Relaxed structures: I41/amd Sn(101) on Fm-3m ScS(100)

7 cells of Sn(101) on 10 of ScS(100), with [31-3] along [010]; the film is strained by +1.8% and −2.1% in the plane and +0.5% along its normal. The learned potential PET-MAD placed the film on the substrate, for up to three pairs of terminations. DFT then relaxed up to 6 Å on each side of the interface, with the rest of the substrate held and the rest of the film rigid, and the same atoms of each slab alone.

The strained slab of I41/amd Sn(101) alone (Sn70), relaxed in r2SCAN+rVV10:
70
Lattice="-7.3609 7.3609 0 -11.0414 -7.3609 0 0 0 25.6" pbc="T T F"
Sn -10.646 -6.802 7.2
Sn -12.224 -2.596 7.2
Sn -8.017 -1.545 7.2
Sn -3.811 -0.493 7.2
Sn -13.801 1.61 7.2
Sn -9.595 2.662 7.2
Sn -5.389 3.713 7.2
Sn -9.645 -4.013 7.382
Sn -5.439 -2.961 7.382
Sn -15.429 -0.858 7.382
Sn -11.223 0.194 7.382
Sn -7.016 1.245 7.382
Sn -2.81 2.297 7.382
Sn -8.594 5.451 7.382
Sn -12.163 -5.954 9.707
Sn -7.957 -4.902 9.707
Sn -13.741 -1.748 9.707
Sn -9.534 -0.696 9.707
Sn -5.328 0.355 9.707
Sn -11.112 3.51 9.707
Sn -6.905 4.562 9.707
Sn -11.031 -3.244 10.2
Sn -6.825 -2.192 10.2
Sn -2.619 -1.141 10.2
Sn -16.815 -0.089 10.2
Sn -12.608 0.962 10.2
Sn -8.402 2.014 10.2
Sn -4.196 3.065 10.2
Sn -9.181 -4.297 12.459
Sn -4.974 -3.245 12.459
Sn -14.964 -1.142 12.459
Sn -10.758 -0.09 12.459
Sn -6.552 0.961 12.459
Sn -2.346 2.013 12.459
Sn -8.129 5.167 12.459
Sn -10.812 -6.771 13.135
Sn -12.39 -2.565 13.135
Sn -8.183 -1.513 13.135
Sn -3.977 -0.461 13.135
Sn -13.967 1.642 13.135
Sn -9.761 2.693 13.135
Sn -5.554 3.745 13.135
Sn -10.518 -3.56 15.394
Sn -6.311 -2.508 15.394
Sn -16.301 -0.405 15.394
Sn -12.095 0.646 15.394
Sn -7.889 1.698 15.394
Sn -3.683 2.749 15.394
Sn -9.466 5.904 15.394
Sn -12.103 -6.047 15.867
Sn -7.897 -4.995 15.867
Sn -13.68 -1.841 15.867
Sn -9.474 -0.789 15.867
Sn -5.268 0.263 15.867
Sn -11.051 3.417 15.867
Sn -6.845 4.469 15.867
Sn -11.864 -2.821 18.102
Sn -7.658 -1.77 18.102
Sn -3.452 -0.718 18.102
Sn -17.648 0.334 18.102
Sn -13.442 1.385 18.102
Sn -9.236 2.437 18.102
Sn -5.029 3.488 18.102
Sn -9.275 -4.241 18.501
Sn -5.069 -3.189 18.501
Sn -15.058 -1.086 18.501
Sn -10.852 -0.034 18.501
Sn -6.646 1.017 18.501
Sn -2.44 2.069 18.501
Sn -8.223 5.223 18.501
